Relaxed structures from a DFT study of these cases:
- the reaction [C6H6N]* + Ru(tmm)(CO)3 → [C6H6N]Ru(tmm)(CO)2* + CO (Ru(tmm)(CO)3 = tricarbonyl(trimethylenemethane)ruthenium) at a full inhibitor layer of aniline (bound by aniline + OH* → C6H6N* + H2O; 4.5 per nm²), less one molecule per cell, on amorphous Al2O3 with 7.2 OH per nm²
- tricarbonyl(trimethylenemethane)ruthenium adsorbed on a full inhibitor layer of aniline (bound by aniline + OH* → C6H6N* + H2O; 4.5 per nm²), less one molecule per cell, on amorphous Al2O3 with 7.2 OH per nm²
- the reaction O-H* + Ru(tmm)(CO)3 → O-Ru(CO)3(tmm·H)* (Ru(tmm)(CO)3 = tricarbonyl(trimethylenemethane)ruthenium) at a full inhibitor layer of aniline (bound by aniline + OH* → C6H6N* + H2O; 4.5 per nm²), less one molecule per cell, on amorphous Al2O3 with 7.2 OH per nm²
- the reaction Ru(tmm)(CO)3 → Ru(tmm)(CO)2* + CO (Ru(tmm)(CO)3 = tricarbonyl(trimethylenemethane)ruthenium) at a full inhibitor layer of aniline (bound by aniline + OH* → C6H6N* + H2O; 4.5 per nm²), less one molecule per cell, on amorphous Al2O3 with 7.2 OH per nm²
- the reaction [C6H6N]* + Ru(tmm)(CO)3 → [C6H6N]Ru(tmm)(CO)2* + CO (Ru(tmm)(CO)3 = tricarbonyl(trimethylenemethane)ruthenium) at a full inhibitor layer of aniline (bound by aniline + OH* → C6H6N* + H2O; 4.5 per nm²) on amorphous Al2O3 with 7.2 OH per nm²
- the reaction Ru(tmm)(CO)3 → Ru(tmm)(CO)2* + CO (Ru(tmm)(CO)3 = tricarbonyl(trimethylenemethane)ruthenium) at a full inhibitor layer of aniline (bound by aniline + OH* → C6H6N* + H2O; 4.5 per nm²) on amorphous Al2O3 with 7.2 OH per nm²
- tricarbonyl(trimethylenemethane)ruthenium adsorbed on a full inhibitor layer of aniline (bound by aniline + OH* → C6H6N* + H2O; 4.5 per nm²) on amorphous Al2O3 with 7.2 OH per nm²
- the reaction O-H* + Ru(tmm)(CO)3 → O-Ru(CO)3(tmm·H)* (Ru(tmm)(CO)3 = tricarbonyl(trimethylenemethane)ruthenium) at a full inhibitor layer of aniline (bound by aniline + OH* → C6H6N* + H2O; 4.5 per nm²) on amorphous Al2O3 with 7.2 OH per nm²

They can include metastable forms and reference structures, such as a clean host or a free molecule. Learned potentials proposed many of the starting structures, and made any amorphous part.

A slab (Al36C31H40N4O60Ru), relaxed in r2SCAN+rVV10 with the first 52 atoms held:
172
Lattice="10.3634 0 0 -0.0736 10.699 0 0 0 32.5" pbc="T T F"
H 0.559 4.656 6
H 9.607 0.713 6.199
H 5.632 10.403 6.731
O 0.467 5.129 6.829
O 9.748 10.666 6.761
H 9.216 6.821 7.071
O 5.081 10.394 7.52
H 5.85 3.325 7.611
H 1.074 0.032 7.696
O 8.667 6.339 7.703
O 9.895 2.857 7.856
O 7.309 9.059 7.923
O 7.394 1.112 8.008
O 5.21 2.731 8.013
O 2.407 3.369 8.13
Al 9.449 4.684 8.081
Al 1.776 5.05 8.104
O 2.843 6.349 8.106
Al 8.641 10.293 8.097
O 1.708 0.529 8.281
Al 1.059 2.227 8.485
Al 5.694 1.061 8.626
O 7.882 4.029 8.639
O 9.609 8.793 8.656
Al 8.473 2.212 8.85
Al 5.698 9.097 8.78
Al 8.071 7.672 8.858
O 3.776 9.044 9.201
Al 3.864 3.176 9.336
O 0.419 4.942 9.326
O 9.387 0.712 9.424
Al 3.141 7.388 9.432
O 4.031 1.361 9.509
O 6.329 7.542 9.528
Al 2.936 10.63 9.5
O 5.972 10.427 9.972
Al 6.879 4.149 10.114
O 0.801 2.328 10.245
O 5.134 4.168 10.174
Al 10.305 8.272 10.16
O 1.593 7.613 10.329
O 9.011 7.104 10.36
O 7.605 2.534 10.503
O 2.728 4.054 10.619
Al 0.226 0.58 10.739
O 4.096 6.629 10.674
Al 0.954 4.024 10.781
O 1.936 10.629 10.955
O 7.274 5.504 11.122
Al 5.875 6.843 11.183
O 9.971 9.604 11.252
Al 4.009 4.947 11.604
Al 5.86 10.111 11.64
Al 8.896 5.919 11.706
O 10.067 4.535 11.955
Al 8.001 1.805 12.09
Al 2.004 7.286 12.081
O 9.721 1.3 12.225
O 6.359 8.46 12.221
O 4.372 10.569 12.507
O 6.86 0.543 12.583
O 2.486 5.658 12.56
O 5.25 5.954 12.609
O 0.294 7.429 12.659
Al 2.536 10.406 12.681
O 4.471 3.586 12.787
Al 10.103 9.129 12.897
O 2.74 8.558 13.067
O 7.595 3.11 13.164
O 2.309 1.421 13.35
O 8.632 5.909 13.506
O 0.877 10.233 13.544
Al 6 3.388 13.745
Al 0.342 1.203 13.763
Al 3.516 2.54 13.817
Al 9.712 4.326 13.838
Al 7.1 8.552 13.908
O 8.843 8.582 13.945
Al 5.415 0.241 14.02
Al 2.271 5.417 14.298
Al 5.172 6.187 14.307
O 0.217 2.864 14.404
Al 9.969 7.026 14.43
O 5.099 1.925 14.487
O 0.568 5.498 14.529
O 2.625 3.742 14.808
O 3.527 6.586 14.822
O 6.525 7.169 14.81
O 6.681 10.043 14.831
H 1.693 3.367 14.925
O 6.042 4.74 14.901
Al 2.882 8.34 14.945
O 4.055 9.876 14.933
O 9.408 0.833 15.042
Al 7.67 5.63 15.111
O 1.024 7.992 15.181
O 8.649 4.148 15.348
Al 9.287 2.536 15.833
Al 8.079 0.017 15.866
H 6.766 2.089 15.898
O 8.898 6.738 15.922
H 4.306 9.779 15.87
H 1.846 1.382 16.123
H 0.949 7.981 16.146
H 8.597 7.583 16.315
N 7.485 1.729 16.522
N 3.054 8.52 16.827
H 3.688 5.887 16.987
H 4.01 0.792 17.112
H 5.824 3.735 17.112
N 8.465 9.407 17.062
C 2.007 1.541 17.186
H 2.791 9.449 17.155
H 9.443 9.36 17.327
N 10.185 2.602 17.428
H 5.938 10.063 17.657
C 3.222 1.174 17.754
C 7.112 2.17 17.831
C 3.048 6.251 17.778
C 2.69 7.611 17.817
C 0.997 2.145 17.963
C 6.26 3.266 17.988
C 7.659 8.829 18.058
H 9.636 3.055 18.15
C 6.334 9.241 18.248
H 2.918 4.328 18.697
H 9.175 7.458 18.739
H 8.302 0.709 18.844
C 2.634 5.372 18.768
C 8.152 7.798 18.873
C 1.948 8.044 18.931
C 7.648 1.561 18.964
H 1.709 9.099 19.005
C 3.466 1.325 19.114
C 5.534 8.654 19.218
C 1.258 2.281 19.343
C 5.969 3.754 19.255
H 5.313 4.611 19.356
H 4.517 9.001 19.351
H 4.424 1.051 19.539
O 10.065 10.2 19.536
C 1.877 5.812 19.848
C 7.343 7.207 19.833
C 2.456 1.873 19.903
C 1.554 7.164 19.928
H 0.492 2.733 19.967
C 6.03 7.63 20.016
C 7.351 2.051 20.228
C 6.518 3.154 20.382
H 7.741 6.393 20.43
H 1.56 5.118 20.617
C 10.13 10.261 20.677
H 5.396 7.166 20.763
H 0.986 7.541 20.773
H 2.617 2.008 20.968
H 7.776 1.56 21.096
H 6.291 3.537 21.37
H 9.063 7.746 22.069
H 7.47 9.605 22.058
Ru 10.19 10.314 22.577
C 10.316 1.52 22.722
C 1.719 10.037 22.709
O 10.331 2.663 22.81
O 2.844 9.85 22.784
C 9.555 8.192 22.926
C 7.989 10.022 22.914
H 7.58 0.159 23.407
H 10.304 7.587 23.423
C 8.844 9.173 23.685
C 9.614 9.834 24.693
H -0.002 9.266 25.233
H 9.17 10.666 25.225

A slab (Al36C24H34N4O57), relaxed in r2SCAN+rVV10 with the first 52 atoms held:
155
Lattice="10.3634 0 0 -0.0736 10.699 0 0 0 30" pbc="T T F"
H 0.559 4.656 6
H 9.607 0.713 6.199
H 5.632 10.403 6.731
O 0.467 5.129 6.829
O 9.748 10.666 6.761
H 9.216 6.821 7.071
O 5.081 10.394 7.52
H 5.85 3.325 7.611
H 1.074 0.032 7.696
O 8.667 6.339 7.703
O 9.895 2.857 7.856
O 7.309 9.059 7.923
O 7.394 1.112 8.008
O 5.21 2.731 8.013
O 2.407 3.369 8.13
Al 9.449 4.684 8.081
Al 1.776 5.05 8.104
O 2.843 6.349 8.106
Al 8.641 10.293 8.097
O 1.708 0.529 8.281
Al 1.059 2.227 8.485
Al 5.694 1.061 8.626
O 7.882 4.029 8.639
O 9.609 8.793 8.656
Al 8.473 2.212 8.85
Al 5.698 9.097 8.78
Al 8.071 7.672 8.858
O 3.776 9.044 9.201
Al 3.864 3.176 9.336
O 0.419 4.942 9.326
O 9.387 0.712 9.424
Al 3.141 7.388 9.432
O 4.031 1.361 9.509
O 6.329 7.542 9.528
Al 2.936 10.63 9.5
O 5.972 10.427 9.972
Al 6.879 4.149 10.114
O 0.801 2.328 10.245
O 5.134 4.168 10.174
Al 10.305 8.272 10.16
O 1.593 7.613 10.329
O 9.011 7.104 10.36
O 7.605 2.534 10.503
O 2.728 4.054 10.619
Al 0.226 0.58 10.739
O 4.096 6.629 10.674
Al 0.954 4.024 10.781
O 1.936 10.629 10.955
O 7.274 5.504 11.122
Al 5.875 6.843 11.183
O 9.971 9.604 11.252
Al 4.009 4.947 11.604
Al 5.86 10.11 11.639
Al 8.899 5.92 11.705
O 10.064 4.531 11.953
Al 8.002 1.804 12.089
Al 1.999 7.283 12.078
O 9.723 1.303 12.222
O 6.359 8.459 12.22
O 4.372 10.562 12.508
O 6.858 0.544 12.583
O 2.491 5.662 12.566
O 5.245 5.959 12.616
O 0.283 7.415 12.643
Al 2.537 10.402 12.679
O 4.48 3.582 12.781
Al 10.103 9.12 12.897
O 2.73 8.554 13.068
O 7.603 3.109 13.168
O 2.312 1.417 13.348
O 8.623 5.897 13.506
O 0.877 10.23 13.539
Al 6.003 3.383 13.745
Al 0.346 1.201 13.757
Al 3.519 2.54 13.809
Al 9.701 4.313 13.834
Al 7.096 8.542 13.907
O 8.839 8.57 13.938
Al 5.42 0.234 14.019
Al 2.264 5.421 14.301
Al 5.162 6.185 14.317
O 0.227 2.862 14.405
Al 9.953 7.011 14.419
O 5.099 1.918 14.485
O 0.56 5.488 14.52
O 2.619 3.743 14.792
O 6.521 7.163 14.815
O 6.69 10.037 14.829
H 1.676 3.367 14.881
O 6.036 4.732 14.905
O 3.518 6.589 14.854
Al 2.855 8.349 14.95
O 4.071 9.851 14.929
O 9.409 0.832 15.026
Al 7.664 5.618 15.114
O 0.997 7.982 15.15
O 8.648 4.134 15.354
Al 9.294 2.525 15.838
Al 8.095 0.007 15.857
H 6.783 2.078 15.919
O 8.894 6.722 15.919
H 4.3 9.784 15.874
H 1.907 1.509 16.041
H 0.903 8.024 16.112
H 8.599 7.559 16.327
N 7.503 1.707 16.535
N 2.921 8.619 16.826
H 4.085 0.909 16.988
C 2.048 1.551 17.117
H 5.783 3.634 17.144
H 3.237 5.958 17.06
N 8.499 9.424 17.069
H 2.738 9.584 17.095
H 9.478 9.363 17.329
N 10.199 2.534 17.431
H 5.92 9.958 17.562
C 3.273 1.179 17.658
C 2.65 6.408 17.849
C 2.444 7.802 17.845
C 1.007 2.034 17.936
C 7.12 2.109 17.853
C 6.223 3.168 18.019
C 7.684 8.811 18.037
H 9.634 2.906 18.186
C 6.332 9.154 18.168
H 2.34 4.542 18.843
H 9.236 7.516 18.773
H 8.365 0.679 18.866
C 2.166 5.613 18.877
C 8.195 7.806 18.87
C 1.744 8.353 18.938
C 3.495 1.187 19.029
C 7.671 1.503 18.983
H 1.593 9.43 18.976
C 5.523 8.518 19.098
H 4.484 8.809 19.186
C 1.242 2.011 19.329
C 5.887 3.617 19.289
H 4.458 0.906 19.436
H 5.187 4.438 19.393
C 7.379 7.171 19.794
C 2.451 1.592 19.858
C 1.48 6.173 19.95
C 6.038 7.518 19.915
H 0.451 2.356 19.989
C 1.286 7.551 19.974
C 7.329 1.958 20.251
C 6.443 3.018 20.413
H 7.798 6.387 20.415
H 5.399 7.022 20.635
H 1.113 5.548 20.755
H 0.761 8.01 20.804
H 2.589 1.6 20.933
H 7.759 1.47 21.118
H 6.18 3.365 21.404

A slab (Al36C31H40N4O60Ru), relaxed in r2SCAN+rVV10 with the first 52 atoms held:
172
Lattice="10.3634 0 0 -0.0736 10.699 0 0 0 32.5" pbc="T T F"
H 0.559 4.656 6
H 9.607 0.713 6.199
H 5.632 10.403 6.731
O 0.467 5.129 6.829
O 9.748 10.666 6.761
H 9.216 6.821 7.071
O 5.081 10.394 7.52
H 5.85 3.325 7.611
H 1.074 0.032 7.696
O 8.667 6.339 7.703
O 9.895 2.857 7.856
O 7.309 9.059 7.923
O 7.394 1.112 8.008
O 5.21 2.731 8.013
O 2.407 3.369 8.13
Al 9.449 4.684 8.081
Al 1.776 5.05 8.104
O 2.843 6.349 8.106
Al 8.641 10.293 8.097
O 1.708 0.529 8.281
Al 1.059 2.227 8.485
Al 5.694 1.061 8.626
O 7.882 4.029 8.639
O 9.609 8.793 8.656
Al 8.473 2.212 8.85
Al 5.698 9.097 8.78
Al 8.071 7.672 8.858
O 3.776 9.044 9.201
Al 3.864 3.176 9.336
O 0.419 4.942 9.326
O 9.387 0.712 9.424
Al 3.141 7.388 9.432
O 4.031 1.361 9.509
O 6.329 7.542 9.528
Al 2.936 10.63 9.5
O 5.972 10.427 9.972
Al 6.879 4.149 10.114
O 0.801 2.328 10.245
O 5.134 4.168 10.174
Al 10.305 8.272 10.16
O 1.593 7.613 10.329
O 9.011 7.104 10.36
O 7.605 2.534 10.503
O 2.728 4.054 10.619
Al 0.226 0.58 10.739
O 4.096 6.629 10.674
Al 0.954 4.024 10.781
O 1.936 10.629 10.955
O 7.274 5.504 11.122
Al 5.875 6.843 11.183
O 9.971 9.604 11.252
Al 4.009 4.947 11.604
Al 5.875 10.117 11.639
Al 8.897 5.915 11.699
O 10.045 4.512 11.94
Al 8.02 1.803 12.086
Al 2.003 7.256 12.085
O 9.741 1.308 12.23
O 6.359 8.454 12.207
O 4.381 10.555 12.5
O 6.879 0.545 12.584
O 2.505 5.653 12.615
O 5.258 5.947 12.606
O 0.276 7.422 12.635
O 4.521 3.56 12.737
Al 2.54 10.391 12.685
Al 10.106 9.127 12.892
O 2.735 8.547 13.05
O 7.648 3.109 13.183
O 2.303 1.419 13.313
O 8.601 5.893 13.497
O 0.878 10.222 13.562
Al 3.527 2.538 13.747
Al 6.024 3.376 13.725
Al 0.363 1.203 13.768
Al 9.673 4.288 13.818
Al 7.092 8.521 13.881
O 8.835 8.588 13.933
Al 5.379 0.225 14.03
Al 5.172 6.162 14.303
Al 2.253 5.435 14.403
O 0.524 5.471 14.443
Al 9.958 7.002 14.389
O 5.099 1.921 14.466
O 0.235 2.86 14.458
O 2.61 3.713 14.718
H 1.642 3.347 14.753
O 3.557 6.609 14.834
O 6.525 7.152 14.807
O 6.642 9.997 14.816
O 6.056 4.718 14.892
Al 2.883 8.333 14.926
O 3.939 9.952 14.908
O 9.392 0.856 15.013
Al 7.673 5.624 15.113
O 1.034 7.943 15.15
O 8.655 4.136 15.383
H 6.817 2.025 15.787
Al 8.01 10.671 15.783
Al 9.264 2.525 15.877
O 8.905 6.749 15.898
H 3.968 9.995 15.885
H 1.029 7.795 16.108
H 1.974 2.089 16.276
H 8.648 7.617 16.287
N 7.466 1.66 16.482
O 1.916 5.523 16.714
N 2.967 8.533 16.824
H 5.385 3.277 16.873
H 5.138 6.968 16.866
N 8.675 9.416 16.949
H 9.687 9.499 17.01
H 3.99 0.967 17.119
C 1.925 1.517 17.192
H 2.336 9.239 17.195
C 1.225 5.065 17.539
N 10.052 2.416 17.613
H 6.098 9.146 17.551
C 3.066 0.898 17.683
C 6.829 1.933 17.735
C 5.734 2.798 17.782
C 4.539 6.921 17.766
C 3.401 7.732 17.871
C 0.762 1.563 17.964
H 9.276 2.193 18.234
H 8.539 6.2 18.242
C 8.145 9.122 18.216
C 6.764 9.037 18.403
H 7.781 4.526 18.455
C 8.552 5.239 18.736
H 5.878 5.572 18.73
C 4.969 6.149 18.83
C 3.063 0.267 18.919
H 8.107 0.663 18.913
C 7.271 1.349 18.92
Ru 0.224 4.294 18.891
C 5.07 3.025 18.977
H 4.204 3.669 18.979
C 2.721 7.719 19.101
C 0.736 0.852 19.169
H 1.829 8.325 19.205
H 10.052 9.03 19.188
C 8.979 8.958 19.326
H 3.891 10.51 19.302
C 1.877 0.224 19.643
C 6.239 8.834 19.67
H 10.205 0.882 19.782
H -0.007 6.908 19.764
H 5.166 8.761 19.792
C 1.666 3.66 19.919
C 4.287 6.147 20.042
C 6.61 1.597 20.118
C 9.099 5.158 20.052
C 5.503 2.431 20.154
C 10.285 5.948 20.249
C 3.16 6.948 20.167
H 8.415 3.138 20.397
C 9.191 3.858 20.62
C 8.448 8.75 20.59
H 1.77 10.415 20.6
O 2.44 3.393 20.729
C 7.072 8.694 20.773
H 4.635 5.541 20.869
H 6.965 1.117 21.022
H 4.97 2.607 21.08
H 2.609 6.97 21.1
H 0.446 5.857 21.193
H 9.117 8.62 21.434
H 9.703 3.739 21.568
H 6.654 8.516 21.756
O 3.888 9.898 22.125
C 4.649 10.669 22.436

A slab (Al36C30H40N4O59Ru), relaxed in r2SCAN+rVV10 with the first 52 atoms held:
170
Lattice="10.3634 0 0 -0.0736 10.699 0 0 0 32.5" pbc="T T F"
H 0.559 4.656 6
H 9.607 0.713 6.199
H 5.632 10.403 6.731
O 0.467 5.129 6.829
O 9.748 10.666 6.761
H 9.216 6.821 7.071
O 5.081 10.394 7.52
H 5.85 3.325 7.611
H 1.074 0.032 7.696
O 8.667 6.339 7.703
O 9.895 2.857 7.856
O 7.309 9.059 7.923
O 7.394 1.112 8.008
O 5.21 2.731 8.013
O 2.407 3.369 8.13
Al 9.449 4.684 8.081
Al 1.776 5.05 8.104
O 2.843 6.349 8.106
Al 8.641 10.293 8.097
O 1.708 0.529 8.281
Al 1.059 2.227 8.485
Al 5.694 1.061 8.626
O 7.882 4.029 8.639
O 9.609 8.793 8.656
Al 8.473 2.212 8.85
Al 5.698 9.097 8.78
Al 8.071 7.672 8.858
O 3.776 9.044 9.201
Al 3.864 3.176 9.336
O 0.419 4.942 9.326
O 9.387 0.712 9.424
Al 3.141 7.388 9.432
O 4.031 1.361 9.509
O 6.329 7.542 9.528
Al 2.936 10.63 9.5
O 5.972 10.427 9.972
Al 6.879 4.149 10.114
O 0.801 2.328 10.245
O 5.134 4.168 10.174
Al 10.305 8.272 10.16
O 1.593 7.613 10.329
O 9.011 7.104 10.36
O 7.605 2.534 10.503
O 2.728 4.054 10.619
Al 0.226 0.58 10.739
O 4.096 6.629 10.674
Al 0.954 4.024 10.781
O 1.936 10.629 10.955
O 7.274 5.504 11.122
Al 5.875 6.843 11.183
O 9.971 9.604 11.252
Al 4.009 4.947 11.604
Al 5.875 10.117 11.64
Al 8.897 5.915 11.699
O 10.043 4.511 11.939
Al 8.02 1.803 12.086
Al 2.003 7.255 12.084
O 9.741 1.309 12.23
O 6.359 8.454 12.208
O 4.381 10.556 12.5
O 6.879 0.547 12.584
O 2.505 5.653 12.615
O 5.259 5.947 12.606
O 0.276 7.421 12.633
O 4.524 3.559 12.737
Al 2.539 10.391 12.684
Al 10.107 9.126 12.892
O 2.735 8.547 13.049
O 7.651 3.11 13.185
O 2.304 1.418 13.313
O 8.599 5.891 13.496
O 0.877 10.222 13.563
Al 3.528 2.538 13.746
Al 6.026 3.375 13.727
Al 0.363 1.203 13.768
Al 9.668 4.284 13.816
Al 7.092 8.521 13.882
O 8.834 8.587 13.932
Al 5.379 0.225 14.03
Al 5.172 6.162 14.303
Al 2.25 5.436 14.405
O 0.522 5.469 14.44
Al 9.956 6.999 14.386
O 5.1 1.921 14.468
O 0.236 2.859 14.458
H 1.64 3.347 14.746
O 2.609 3.713 14.714
O 3.557 6.609 14.833
O 6.524 7.152 14.808
O 6.643 9.998 14.816
O 6.056 4.718 14.894
Al 2.882 8.332 14.923
O 3.941 9.949 14.907
O 9.391 0.858 15.013
Al 7.673 5.624 15.114
O 1.034 7.94 15.146
O 8.654 4.135 15.385
H 6.816 2.028 15.803
Al 8.01 10.671 15.784
Al 9.265 2.525 15.88
O 8.905 6.749 15.896
H 3.969 9.993 15.884
H 1.028 7.795 16.105
H 1.962 2.09 16.254
H 8.651 7.618 16.284
N 7.468 1.658 16.493
O 1.912 5.521 16.706
N 2.964 8.535 16.822
H 5.397 3.282 16.905
H 5.128 6.962 16.86
N 8.681 9.413 16.945
H 9.693 9.5 17.005
H 3.997 0.991 17.075
C 1.93 1.523 17.173
H 2.336 9.244 17.193
C 1.219 5.065 17.53
H 6.107 9.122 17.54
N 10.058 2.411 17.615
C 3.082 0.915 17.652
C 6.839 1.926 17.75
C 5.747 2.794 17.809
C 4.532 6.919 17.762
C 3.396 7.734 17.87
C 0.777 1.565 17.959
H 9.286 2.181 18.24
H 8.535 6.205 18.226
C 8.151 9.12 18.212
H 7.774 4.533 18.441
C 6.77 9.024 18.396
C 8.546 5.245 18.721
H 5.868 5.566 18.724
C 4.961 6.146 18.826
C 3.099 0.29 18.89
H 8.121 0.649 18.917
C 7.284 1.335 18.931
Ru 0.217 4.298 18.883
C 5.087 3.013 19.007
H 4.223 3.658 19.018
C 2.72 7.725 19.102
C 0.772 0.861 19.17
H 1.831 8.335 19.207
H 10.056 9.049 19.189
C 8.983 8.968 19.325
H 3.938 10.547 19.267
C 1.924 0.245 19.631
C 6.243 8.827 19.662
H 10.249 0.89 19.795
H -0.014 6.915 19.75
H 5.17 8.753 19.783
C 1.659 3.677 19.916
C 9.089 5.166 20.038
C 4.284 6.149 20.039
C 6.627 1.572 20.133
C 5.52 2.406 20.179
C 10.276 5.956 20.236
C 3.158 6.952 20.166
H 8.405 3.146 20.386
C 9.179 3.867 20.61
C 8.449 8.765 20.589
H 1.838 10.446 20.595
O 2.435 3.425 20.73
C 7.073 8.703 20.769
H 4.632 5.542 20.865
H 6.987 1.082 21.029
H 4.985 2.572 21.105
H 2.608 6.974 21.1
H 0.435 5.864 21.182
H 9.117 8.648 21.436
H 9.689 3.75 21.559
H 6.651 8.541 21.753
